Relaxed crystal structures

GdAl2 (Fd-3m), relaxed in r2SCAN:
{"group": "Fd-3m", "origin": 2, "cell": {"a": 7.889}, "sites": [["Gd", "8a", 0.125, 0.125, 0.125], ["Al", "16d", 0.5, 0.5, 0.5]]}

GdAu2 (Imma), relaxed in r2SCAN:
{"group": "Imma", "cell": {"a": 4.639, "b": 6.859, "c": 8.246}, "sites": [["Gd", "4e", 0, 0.25, 0.5341], ["Au", "8h", 0, 0.0294, 0.1634]]}

GdAu2 (Fddd), relaxed in r2SCAN:
{"group": "Fddd", "origin": 1, "cell": {"a": 9.185, "b": 5.196, "c": 11.028}, "sites": [["Gd", "8a", 0, 0, 0], ["Au", "16e", 0.3285, 0, 0]]}

CaAu2 (Fddd), no spin, relaxed in r2SCAN:
{"group": "Fddd", "origin": 1, "cell": {"a": 9.271, "b": 5.204, "c": 10.681}, "sites": [["Ca", "8a", 0, 0, 0], ["Au", "16e", 0.3283, 0, 0]]}

GdAu2 (Pnma), relaxed in r2SCAN:
{"group": "Pnma", "cell": {"a": 6.046, "b": 5.22, "c": 8.31}, "sites": [["Gd", "4c", 0.7155, 0.25, 0.0934], ["Au", "4c", -0.0267, 0.25, 0.7544], ["Au", "4c", 0.217, 0.25, 0.0563]]}

GdAu2 (Fddd), relaxed in r2SCAN:
{"group": "Fddd", "origin": 1, "cell": {"a": 9.19, "b": 5.248, "c": 32.121}, "sites": [["Gd", "8a", 0, 0, 0], ["Gd", "16g", 0, 0, 0.1661], ["Au", "16e", 0.3343, 0, 0], ["Au", "32h", 0.3304, -0.0012, 0.1663]]}

GdAg2 (I4/mmm), relaxed in r2SCAN:
{"group": "I4/mmm", "cell": {"a": 3.737, "c": 9.345}, "sites": [["Gd", "2a", 0, 0, 0], ["Ag", "4e", 0, 0, 0.3268]]}
